Relaxed crystal structures

TmPt3Si2 (C2/m), relaxed in r2SCAN:
{"group": "C2/m", "cell": {"a": 16.105, "b": 3.922, "c": 9.843, "beta": 107.4}, "sites": [["Tm", "2a", 0, 0, 0], ["Tm", "4i", 0.1529, 0, 0.6901], ["Pt", "2d", 0, 0.5, 0.5], ["Pt", "4i", 0.0383, 0, 0.3255], ["Pt", "4i", 0.2258, 0, 0.3862], ["Pt", "4i", 0.325, 0, 0.0487], ["Pt", "4i", 0.3826, 0, 0.8102], ["Si", "4i", 0.2001, 0, 0.1321], ["Si", "4i", 0.3625, 0, 0.5527], ["Si", "4i", 0.461, 0, 0.2224]]}

TmPt3Si2 (Imma), relaxed in r2SCAN:
{"group": "Imma", "cell": {"a": 7.159, "b": 9.85, "c": 5.636}, "sites": [["Tm", "4e", 0, 0.25, 0.2804], ["Pt", "4d", 0.25, 0.25, 0.75], ["Pt", "8f", 0.3018, 0, 0], ["Si", "8h", 0, 0.0799, 0.8199]]}
